Relaxed structures: Ta(110) on TaN-ended Ta2N(10−11) (ε-Fe2N structure)

The metal film is strained to fit the substrate, and the learned potential PET-MAD placed it. DFT then relaxed the substrate's upper half and the film's two nearest planes, with the rest of the film rigid.

The substrate's slab alone (27 N and 54 Ta atoms), relaxed in r2SCAN+rVV10:
81
Lattice="-5.2859 4.9132 0 -11.0782 -9.8264 0 0 0 29.1599" pbc="T T F"
Ta -11.287 -8.196 5.5
Ta -9.356 -3.283 5.5
Ta -7.426 1.63 5.5
Ta -11.977 -2.789 5.998
Ta -4.76 -2.789 5.998
Ta -2.83 2.124 5.998
Ta -9 -5.879 6.497
Ta -7.069 -0.966 6.497
Ta -5.138 3.947 6.497
N -14.158 -5.761 6.634
N -6.941 -5.761 6.634
N -5.01 -0.848 6.634
Ta -12.063 -5.699 6.986
Ta -10.133 -0.786 6.986
Ta -2.916 -0.786 6.986
N -10.567 -7.167 7.172
N -8.636 -2.254 7.172
N -6.705 2.659 7.172
Ta -14.401 -3.817 7.468
Ta -7.184 -3.817 7.468
Ta -5.253 1.096 7.468
N -12.257 -3.701 7.834
N -5.041 -3.701 7.834
N -3.11 1.212 7.834
Ta -12.04 -8.503 8.128
Ta -10.11 -3.59 8.128
Ta -8.179 1.324 8.128
Ta -14.381 -6.654 8.697
Ta -12.45 -1.741 8.697
Ta -5.233 -1.741 8.697
Ta -10.115 -6.433 9.16
Ta -8.184 -1.52 9.16
Ta -6.253 3.393 9.16
Ta -12.456 -4.559 9.782
Ta -5.24 -4.559 9.782
Ta -3.309 0.354 9.782
N -10.319 -4.453 10.05
N -8.388 0.46 10.05
N -1.171 0.46 10.05
Ta -15.383 -4.344 10.294
Ta -8.166 -4.344 10.294
Ta -6.236 0.569 10.294
N -13.913 -5.875 10.627
N -6.697 -5.875 10.627
N -4.766 -0.962 10.627
Ta -12.463 -7.408 10.946
Ta -10.532 -2.495 10.946
Ta -3.316 -2.495 10.946
N -10.334 -7.33 11.16
N -8.403 -2.417 11.16
N -6.472 2.496 11.16
Ta -8.2 -7.184 11.402
Ta -6.269 -2.27 11.402
Ta -4.338 2.643 11.402
Ta -10.481 -5.37 11.96
Ta -8.55 -0.457 11.96
Ta -1.334 -0.457 11.96
Ta -13.594 -5.085 12.6
Ta -6.377 -5.085 12.6
Ta -4.447 -0.172 12.6
Ta -10.541 -8.178 13.153
Ta -8.611 -3.265 13.153
Ta -6.68 1.648 13.153
N -13.694 -3.153 13.431
N -6.477 -3.153 13.431
N -4.546 1.76 13.431
Ta -11.559 -3.15 13.544
Ta -4.342 -3.15 13.544
Ta -2.411 1.763 13.544
N -10.006 -4.62 14.004
N -8.075 0.293 14.004
N -0.858 0.293 14.004
Ta -8.513 -6.141 14.088
Ta -6.582 -1.228 14.088
Ta -4.651 3.685 14.088
Ta -11.635 -5.928 14.406
Ta -9.704 -1.014 14.406
Ta -2.488 -1.014 14.406
N -13.678 -6.245 14.549
N -11.747 -1.331 14.549
N -4.531 -1.331 14.549

The strained film alone (56 Ta atoms), relaxed in r2SCAN+rVV10:
56
Lattice="-5.2859 4.9132 0 -11.0782 -9.8264 0 0 0 29.1599" pbc="T T F"
Ta -11.93 -8.442 16.773
Ta -9.178 -6.687 16.773
Ta -11.858 -5.635 16.773
Ta -6.427 -4.933 16.773
Ta -14.537 -4.582 16.773
Ta -9.106 -3.88 16.773
Ta -3.675 -3.178 16.773
Ta -11.785 -2.827 16.773
Ta -6.355 -2.125 16.773
Ta -9.034 -1.072 16.773
Ta -3.603 -0.371 16.773
Ta -6.282 0.682 16.773
Ta -3.531 2.437 16.773
Ta -6.21 3.49 16.773
Ta -10.555 -7.567 19.028
Ta -13.234 -6.514 19.028
Ta -7.803 -5.812 19.028
Ta -10.482 -4.759 19.028
Ta -5.052 -4.057 19.028
Ta -13.162 -3.707 19.028
Ta -7.731 -3.005 19.028
Ta -10.41 -1.952 19.028
Ta -4.98 -1.25 19.028
Ta -7.659 -0.197 19.028
Ta -2.228 0.505 19.028
Ta -4.907 1.558 19.028
Ta -7.586 2.61 19.028
Ta -4.835 4.365 19.028
Ta -11.929 -8.448 21.339
Ta -9.178 -6.693 21.339
Ta -11.857 -5.64 21.339
Ta -6.426 -4.938 21.339
Ta -14.536 -4.587 21.339
Ta -9.105 -3.885 21.339
Ta -3.675 -3.183 21.339
Ta -11.784 -2.833 21.339
Ta -6.354 -2.131 21.339
Ta -9.033 -1.078 21.339
Ta -3.602 -0.376 21.339
Ta -6.281 0.677 21.339
Ta -3.53 2.432 21.339
Ta -6.209 3.484 21.339
Ta -10.553 -7.57 23.669
Ta -13.232 -6.517 23.669
Ta -7.802 -5.816 23.669
Ta -10.481 -4.763 23.669
Ta -5.05 -4.061 23.669
Ta -13.16 -3.71 23.669
Ta -7.73 -3.008 23.669
Ta -10.409 -1.955 23.669
Ta -4.978 -1.253 23.669
Ta -7.657 -0.2 23.669
Ta -2.227 0.501 23.669
Ta -4.906 1.554 23.669
Ta -7.585 2.607 23.669
Ta -4.833 4.362 23.669
